Relaxed structures: R-3 Ba2BiSbO6(01-12) on I-42d MgGeAs2(001)

1 cell of Ba2BiSbO6(01-12) on 1 of MgGeAs2(001), with [2-1-10] along [100]; the film is strained by −1.2% and −2.0% in the plane and +1.5% along its normal. The learned potential PET-MAD placed the film on the substrate, for up to three pairs of terminations. DFT then relaxed up to 6 Å on each side of the interface, with the rest of the substrate held and the rest of the film rigid, and the same atoms of each slab alone.

The strained slab of R-3 Ba2BiSbO6(01-12) alone (10 Ba, 5 Bi, 30 O and 5 Sb atoms), relaxed in r2SCAN+rVV10:
50
Lattice="5.9442 0 0 0 5.9442 0 0 0 34.56" pbc="T T F"
O 5.246 5.11 6.809
Ba 5.148 2.506 6.95
O 3.815 0.918 8.662
Bi 2.125 2.358 8.68
Sb 5.103 5.333 8.708
O 3.706 3.886 8.797
O 0.546 0.803 8.928
O 0.475 3.829 9.034
Ba 2.114 5.329 10.74
O 4.904 5.377 10.716
O 2.271 2.297 10.841
Ba 5.07 2.345 10.833
O 0.504 1.157 12.777
O 0.969 3.922 12.827
Sb 2.107 2.307 12.945
Bi 5.08 5.279 12.945
O 3.251 0.695 13.067
O 3.708 3.459 13.111
O 1.905 2.284 14.949
Ba 5.083 2.29 15.118
Ba 2.103 5.245 15.106
O 5.282 5.25 15.277
O 3.476 4.078 17.113
O 3.942 0.898 17.162
Bi 2.108 2.256 17.28
Sb 5.079 5.228 17.28
O 0.736 0.436 17.446
O 0.279 3.616 17.402
O 4.877 5.205 19.284
Ba 5.075 2.222 19.441
Ba 2.111 5.211 19.454
O 2.309 2.227 19.612
O 0.504 1.055 21.448
O 0.969 3.819 21.497
Sb 2.107 2.204 21.615
Bi 5.08 5.177 21.615
O 3.251 0.593 21.737
O 3.708 3.357 21.781
O 1.921 2.214 23.701
Ba 5.093 2.167 23.733
Ba 2.102 5.124 23.82
O 5.278 5.082 23.848
O 3.746 0.679 25.531
O 3.674 3.711 25.614
O 0.51 0.626 25.785
Bi 2.094 2.161 25.875
O 0.411 3.6 25.902
Sb 5.06 5.121 25.862
Ba 5.013 1.984 27.629
O 4.911 5.327 27.767

The interface (16 As, 10 Ba, 5 Bi, 8 Ge, 8 Mg, 30 O and 5 Sb atoms), relaxed in r2SCAN+rVV10:
82
Lattice="5.9442 0 0 0 5.9442 0 0 0 57.6" pbc="T T F"
As 3.683 4.065 6.742
Mg 5.734 3.307 8.085
Ge 3.319 5.505 8.451
As 4.549 1.358 9.525
As 1.437 4.604 9.635
Ge 0.002 0.025 11.037
Mg 2.975 2.927 10.963
As 1.339 1.486 12.392
As 4.605 4.458 12.392
Mg 2.972 0 13.776
Ge 0 2.972 13.776
As 4.458 1.633 15.159
As 1.486 4.311 15.159
Mg 0 0 16.543
Ge 2.972 2.972 16.543
As 1.633 1.486 17.927
As 4.311 4.458 17.927
Ge 2.972 0 19.311
Mg 0 2.972 19.311
As 4.458 1.339 20.695
As 1.486 4.605 20.695
Ge 0 0 22.079
Mg 2.972 2.972 22.079
As 1.373 1.475 23.468
As 4.558 4.48 23.458
Ge 5.934 2.983 24.78
Mg 3.015 0.037 24.969
As 1.376 4.376 26.248
As 4.632 1.632 26.343
Ge 2.564 2.503 27.129
Mg 5.9 5.705 28.128
As 2.121 1.076 28.811
O 5.19 5.173 29.793
Ba 5.059 2.489 29.962
Bi 2.129 2.393 31.748
O 3.752 0.848 31.792
O 0.473 0.933 31.815
Sb 5.128 5.384 31.781
O 3.805 3.921 31.951
O 0.555 3.967 31.985
Ba 2.146 5.371 33.811
O 5.131 5.507 33.794
Ba 5.098 2.4 33.906
O 2.163 2.24 33.956
O 0.559 3.55 35.911
O 3.323 4.015 35.861
Sb 2.174 2.412 36.029
Bi 5.146 5.384 36.029
O 1.021 0.811 36.195
O 3.785 1.269 36.151
O 2.196 2.614 38.033
Ba 5.179 2.416 38.19
Ba 2.191 5.381 38.202
O 5.175 5.182 38.361
O 3.582 0.578 40.246
O 0.403 1.043 40.197
Bi 2.224 2.412 40.364
Sb 5.197 5.385 40.364
O 4.044 3.784 40.53
O 0.864 4.241 40.486
O 5.219 5.586 42.368
Ba 5.214 2.409 42.538
Ba 2.258 5.388 42.526
O 2.254 2.21 42.696
O 3.426 4.015 44.532
O 0.661 3.55 44.581
Sb 2.276 2.412 44.699
Bi 5.248 5.384 44.699
O 3.887 1.269 44.821
O 1.123 0.811 44.865
Ba 5.287 2.438 46.81
O 2.292 2.616 46.787
O 5.264 5.198 46.934
Ba 2.308 5.387 46.916
O 0.658 0.934 48.643
O 3.897 0.885 48.647
O 3.96 3.888 48.948
O 0.717 3.957 48.948
Sb 5.275 5.391 48.949
Bi 2.303 2.408 48.961
Ba 5.282 2.307 50.701
O 5.274 5.694 50.847

The strained slab of R-3 Ba2BiSbO6(01-12) alone (10 Ba, 5 Bi, 30 O and 5 Sb atoms), relaxed in r2SCAN+rVV10:
50
Lattice="5.9442 0 0 0 5.9442 0 0 0 34.56" pbc="T T F"
O 5.115 5.041 6.815
Ba 5.106 2.497 6.952
O 0.49 0.92 8.693
O 3.742 0.854 8.713
Bi 2.146 2.4 8.68
Sb 5.119 5.358 8.707
O 0.553 3.914 8.996
O 3.786 3.875 9.012
Ba 2.14 5.365 10.729
O 5.147 5.543 10.717
O 2.151 2.211 10.84
Ba 5.108 2.37 10.839
O 0.558 3.536 12.826
O 3.323 4.001 12.777
Sb 2.173 2.398 12.944
Bi 5.145 5.369 12.944
O 1.02 0.797 13.11
O 3.784 1.254 13.066
O 2.195 2.6 14.948
Ba 5.179 2.402 15.105
Ba 2.19 5.366 15.118
O 5.174 5.168 15.276
O 0.402 1.028 17.112
O 3.581 0.564 17.161
Bi 2.224 2.397 17.279
Sb 5.196 5.37 17.279
O 4.044 3.769 17.445
O 0.863 4.226 17.401
O 5.219 5.572 19.284
Ba 2.258 5.374 19.441
Ba 5.213 2.394 19.453
O 2.253 2.196 19.611
O 3.425 4.001 21.447
O 0.66 3.536 21.497
Sb 2.275 2.398 21.615
Bi 5.247 5.369 21.615
O 3.887 1.254 21.737
O 1.123 0.797 21.781
Ba 5.286 2.424 23.726
O 2.291 2.602 23.702
O 5.263 5.184 23.849
Ba 2.307 5.373 23.832
O 0.658 0.92 25.558
O 3.896 0.87 25.562
Bi 2.303 2.394 25.876
O 0.717 3.942 25.863
O 3.959 3.873 25.863
Sb 5.274 5.376 25.864
Ba 5.281 2.292 27.616
O 5.273 5.68 27.762
